Relaxed surfaces of BaPd2Ga2 (C2/c)

Miller indices refer to the conventional cell with roughly a = 11.9 Å, b = 4.7 Å, c = 9.2 Å, beta = 117.5°. A slab's termination, or an adsorbate's site, needn't be the most stable one. Unless it was free, the lattice is the bulk crystal's, which may come from another functional.

A (100) slab with Ba2 beyond the crystal's formula (Ba6Ga8Pd8), relaxed in r2SCAN:
22
Lattice="4.6464 0 0 0 9.1971 0 0 0 26.3217" pbc="T T F"
Ba 4.598 4.56 8.111
Ba 0.049 9.159 8.111
Ga 1.963 2.336 9.621
Ga 2.683 6.935 9.621
Pd 4.234 1.89 10.545
Pd 0.412 6.488 10.545
Pd 2.725 4.555 10.551
Pd 1.921 9.153 10.551
Ga 0.352 4.121 11.511
Ga 4.295 8.72 11.511
Ba 2.323 1.839 13.161
Ba 2.323 6.438 13.161
Ga 0.352 4.156 14.811
Ga 4.295 8.755 14.811
Pd 0.412 1.789 15.776
Pd 2.725 3.723 15.771
Pd 4.234 6.388 15.776
Pd 1.921 8.321 15.771
Ga 2.683 1.343 16.7
Ga 1.963 5.941 16.7
Ba 4.598 3.717 18.211
Ba 0.049 8.316 18.211

A (100) slab with Ba5Ga2 beyond the crystal's formula (Ba12Ga16Pd14), relaxed in r2SCAN:
42
Lattice="9.1971 0 0 0 9.2929 0 0 0 26.3217" pbc="T T F"
Ba 4.468 0.061 8.148
Ba 9.117 4.574 8.14
Ba 4.562 4.677 8.208
Ba 9.037 9.067 8.249
Ga 2.277 2.592 9.521
Ga 6.881 1.996 9.631
Ga 6.958 6.696 9.682
Ga 2.277 7.288 9.736
Pd 9.14 2.669 10.536
Pd 1.811 0.385 10.567
Pd 4.503 2.036 10.589
Pd 6.583 4.322 10.598
Pd 1.981 4.963 10.553
Pd 4.552 6.613 10.597
Pd 6.385 8.93 10.56
Ga 8.67 0.246 11.491
Ga 8.837 4.947 11.539
Ga 4.209 4.367 11.629
Ga 4.054 9.014 11.553
Ba 1.839 2.323 13.161
Ba 6.438 2.323 13.161
Ba 1.839 6.97 13.161
Ba 6.438 6.97 13.161
Ga 8.667 0.28 14.693
Ga 4.206 4.401 14.83
Ga 8.822 4.925 14.768
Ga 4.039 8.992 14.783
Pd 6.293 0.324 15.724
Pd 8.373 2.61 15.733
Pd 8.324 7.326 15.725
Pd 3.736 1.977 15.786
Pd 1.868 4.261 15.755
Pd 6.491 5.009 15.762
Pd 1.697 8.976 15.769
Ga 1.402 6.652 16.586
Ga 5.918 7.244 16.639
Ga 5.995 2.65 16.691
Ga 1.401 2.054 16.8
Ba 3.839 4.873 18.073
Ba 8.314 9.263 18.114
Ba 3.759 0.073 18.182
Ba 8.408 4.586 18.174

A (100) slab with Ba4Ga2 beyond the crystal's formula (Ba12Ga18Pd16), relaxed in r2SCAN:
46
Lattice="4.6464 0 0 0 18.3943 0 0 0 29.7772" pbc="T T F"
Ba 1.091 17.98 9.222
Ba 0.303 12.667 9.622
Ba 0.098 3.826 9.825
Ga 3.58 15.755 9.829
Ba 4.645 8.236 9.918
Ga 2.89 1.498 11.298
Ga 1.656 15.184 11.32
Ga 2.057 6.053 11.415
Ga 2.731 10.615 11.361
Pd 2.823 17.425 11.884
Pd 0.558 0.996 12.132
Pd 1.829 12.817 12.243
Pd 4.042 14.684 12.157
Pd 1.991 3.645 12.268
Pd 0.453 10.167 12.299
Pd 4.325 5.585 12.352
Pd 2.758 8.27 12.389
Ga 0.421 16.978 12.862
Ga 4.192 12.371 13.129
Ga 4.368 3.176 13.23
Ga 0.374 7.845 13.347
Ba 2.408 0.789 14.78
Ba 2.323 5.518 14.889
Ba 2.323 14.715 14.889
Ba 2.238 10.248 14.997
Ga 4.273 3.192 16.43
Ga 0.279 7.861 16.547
Ga 0.454 17.06 16.648
Ga 4.225 12.453 16.915
Pd 1.888 2.767 17.389
Pd 0.322 5.452 17.425
Pd 4.193 0.869 17.478
Pd 2.655 7.391 17.509
Pd 2.818 16.614 17.534
Pd 4.089 10.04 17.645
Pd 0.604 14.747 17.621
Pd 1.823 12.006 17.893
Ga 1.915 0.421 18.416
Ga 2.589 4.984 18.363
Ga 1.756 9.539 18.479
Ga 2.99 14.246 18.457
Ba 0.002 2.8 19.86
Ga 1.067 13.676 19.948
Ba 4.549 7.211 19.952
Ba 4.343 16.764 20.155
Ba 3.556 11.451 20.555

A (100) slab with Ba2 beyond the crystal's formula (Ba10Ga16Pd16), relaxed in r2SCAN:
42
Lattice="9.1971 0 0 0 9.2929 0 0 0 26.3217" pbc="T T F"
Ba 4.145 9.289 7.887
Ba 8.742 -0.001 8.196
Ba 4.141 4.646 8.193
Ga 6.067 1.936 9.531
Ga 2.216 7.358 9.532
Ga 1.419 2.763 9.563
Ga 6.863 6.53 9.561
Pd 1.706 0.416 10.468
Pd 8.349 2.152 10.5
Pd 3.748 2.465 10.479
Pd 6.267 4.235 10.489
Pd 2.013 5.058 10.489
Pd 4.534 6.825 10.479
Pd 9.13 7.143 10.501
Pd 6.574 8.877 10.467
Ga 8.739 4.647 10.645
Ga 4.139 9.291 11.254
Ga 8.738 0.001 11.77
Ga 4.139 4.645 11.775
Ba 1.839 2.323 13.161
Ba 6.438 2.323 13.161
Ba 1.839 6.97 13.161
Ba 6.438 6.97 13.161
Ga 8.737 0.001 14.546
Ga 4.138 4.646 14.551
Ga 8.737 4.648 15.068
Ga 4.137 -0.001 15.677
Pd 6.609 0.411 15.832
Pd 9.128 2.181 15.843
Pd 4.527 2.495 15.822
Pd 3.746 6.796 15.821
Pd 8.342 7.114 15.843
Pd 1.666 8.881 15.833
Pd 1.973 4.231 15.854
Pd 6.302 5.062 15.855
Ga 2.26 1.884 16.759
Ga 6.809 2.71 16.791
Ga 1.463 6.581 16.79
Ga 6.013 7.409 16.76
Ba 8.735 0.001 18.129
Ba 4.134 4.647 18.126
Ba 8.731 4.65 18.434
